Relaxed surfaces of BaPbB2O6 (R-3)

Miller indices refer to the conventional cell with roughly a = 5.2 Å, c = 18.5 Å. A slab's termination, or an adsorbate's site, needn't be the most stable one. Unless it was free, the lattice is the bulk crystal's, which may come from another functional.

A (10-14) slab with OH added as an adsorbate (6 B, 3 Ba, 1 H, 19 O and 3 Pb atoms, net moment 1 μB), relaxed in RPBE with the first 19 atoms held:
32
Lattice="5.2148 0 0 0 8.6842 0 0 0 24.4921" pbc="T T F"
O 4.882 0.472 7.064
O 0.987 4.893 7.054
B 0.096 1.635 7.577
O 1.526 1.833 7.569
Ba 2.591 7.969 7.641
O 3.939 5.503 7.729
Pb 2.643 3.702 7.928
B 0.113 5.525 7.935
O 4.551 2.585 8.306
O 0.658 6.361 8.908
O 2.112 3.847 10.056
O 3.431 7.971 10.252
B 2.626 4.829 10.916
O 1.205 8.637 10.93
Ba 0 2.421 10.996
Pb 0 6.764 10.996
B 2.588 0.014 11.077
O 4.01 4.89 11.062
O 1.783 5.556 11.74
O 3.115 0.944 11.986
O 4.592 7.049 13.101
O 0.933 2.651 13.501
B 5.142 7.917 14.041
Pb 2.542 1.135 14.167
Ba 2.803 5.386 14.227
O 1.322 7.974 14.169
O 3.858 2.819 14.554
B 0.131 2.859 14.75
O 4.285 8.559 14.923
O 0.461 4.258 14.976
H 0.12 1.125 15.801
O 0.698 1.925 15.786

A (10-14) slab with OH added as an adsorbate (6 B, 3 Ba, 1 H, 19 O and 3 Pb atoms, net moment 1 μB), relaxed in RPBE with the first 19 atoms held:
32
Lattice="5.2148 0 0 0 8.6842 0 0 0 24.4921" pbc="T T F"
O 4.882 0.472 7.064
O 0.987 4.893 7.054
B 0.096 1.635 7.577
O 1.526 1.833 7.569
Ba 2.591 7.969 7.641
O 3.939 5.503 7.729
Pb 2.643 3.702 7.928
B 0.113 5.525 7.935
O 4.551 2.585 8.306
O 0.658 6.361 8.908
O 2.112 3.847 10.056
O 3.431 7.971 10.252
B 2.626 4.829 10.916
O 1.205 8.637 10.93
Ba 0 2.421 10.996
Pb 0 6.764 10.996
B 2.588 0.014 11.077
O 4.01 4.89 11.062
O 1.783 5.556 11.74
O 3.125 0.951 11.975
O 4.627 7.084 13.103
O 1.024 2.657 13.538
B 0.094 7.982 13.936
O 3.903 3.05 14.026
O 1.483 7.91 14.018
Pb 2.707 1.092 14.203
B 0.027 3.299 14.254
Ba 2.711 5.532 14.252
O 4.608 0.155 14.75
O 0.37 4.374 15.02
O 2.2 1.501 16.219
H 1.271 1.207 16.295

A (10-14) slab with OH added as an adsorbate (6 B, 3 Ba, 1 H, 19 O and 3 Pb atoms, net moment 1 μB), relaxed in RPBE with the first 19 atoms held:
32
Lattice="5.2148 0 0 0 8.6842 0 0 0 24.4921" pbc="T T F"
O 4.882 0.472 7.064
O 0.987 4.893 7.054
B 0.096 1.635 7.577
O 1.526 1.833 7.569
Ba 2.591 7.969 7.641
O 3.939 5.503 7.729
Pb 2.643 3.702 7.928
B 0.113 5.525 7.935
O 4.551 2.585 8.306
O 0.658 6.361 8.908
O 2.112 3.847 10.056
O 3.431 7.971 10.252
B 2.626 4.829 10.916
O 1.205 8.637 10.93
Ba 0 2.421 10.996
Pb 0 6.764 10.996
B 2.588 0.014 11.077
O 4.01 4.89 11.062
O 1.783 5.556 11.74
O 3.111 0.981 11.938
O 4.593 7.012 13.146
O 0.959 2.821 13.625
B 0.028 7.858 14.064
Pb 2.645 1.094 14.176
Ba 2.645 5.476 14.214
O 1.398 7.767 14.225
O 3.919 3.15 14.55
B 0.054 3.22 14.561
O 4.541 0.02 14.889
O 0.695 3.949 15.659
H 4.278 3.79 16.648
O 4.939 4.517 16.635

A (10-14) slab with OH added as an adsorbate (6 B, 3 Ba, 1 H, 19 O and 3 Pb atoms, net moment 1 μB), relaxed in RPBE with the first 19 atoms held:
32
Lattice="5.2148 0 0 0 8.6842 0 0 0 24.4921" pbc="T T F"
O 4.882 0.472 7.064
O 0.987 4.893 7.054
B 0.096 1.635 7.577
O 1.526 1.833 7.569
Ba 2.591 7.969 7.641
O 3.939 5.503 7.729
Pb 2.643 3.702 7.928
B 0.113 5.525 7.935
O 4.551 2.585 8.306
O 0.658 6.361 8.908
O 2.112 3.847 10.056
O 3.431 7.971 10.252
B 2.626 4.829 10.916
O 1.205 8.637 10.93
Ba 0 2.421 10.996
Pb 0 6.764 10.996
B 2.588 0.014 11.077
O 4.01 4.89 11.062
O 1.783 5.556 11.74
O 3.083 1.008 11.92
O 4.554 7.141 13.118
O 0.606 2.353 13.658
Pb 2.516 1.155 14.14
B 0.004 7.566 14.23
Ba 2.718 5.469 14.374
B 5.129 3.242 14.469
O 1.307 7.74 14.522
O 3.776 3.039 14.785
O 0.365 4.441 14.923
O 4.244 7.765 15.307
H 0.611 8.019 16.317
O 4.877 8.039 16.605

A (10-14) slab (6 B, 3 Ba, 18 O and 3 Pb atoms), relaxed in RPBE with the first 19 atoms held:
30
Lattice="5.2148 0 0 0 8.6842 0 0 0 24.4921" pbc="T T F"
O 4.882 0.472 7.064
O 0.987 4.893 7.054
B 0.096 1.635 7.577
O 1.526 1.833 7.569
Ba 2.591 7.969 7.641
O 3.939 5.503 7.729
Pb 2.643 3.702 7.928
B 0.113 5.525 7.935
O 4.551 2.585 8.306
O 0.658 6.361 8.908
O 2.112 3.847 10.056
O 3.431 7.971 10.252
B 2.626 4.829 10.916
O 1.205 8.637 10.93
Ba 0 2.421 10.996
Pb 0 6.764 10.996
B 2.588 0.014 11.077
O 4.01 4.89 11.062
O 1.783 5.556 11.74
O 3.104 0.994 11.937
O 4.558 7.167 13.084
O 0.67 2.252 13.689
Pb 2.575 1.138 14.066
B 5.106 8 14.059
O 1.278 8.019 14.268
O 3.696 3.009 14.418
B 5.125 3.206 14.413
Ba 2.633 5.557 14.352
O 0.341 4.37 14.923
O 4.231 8.633 14.941
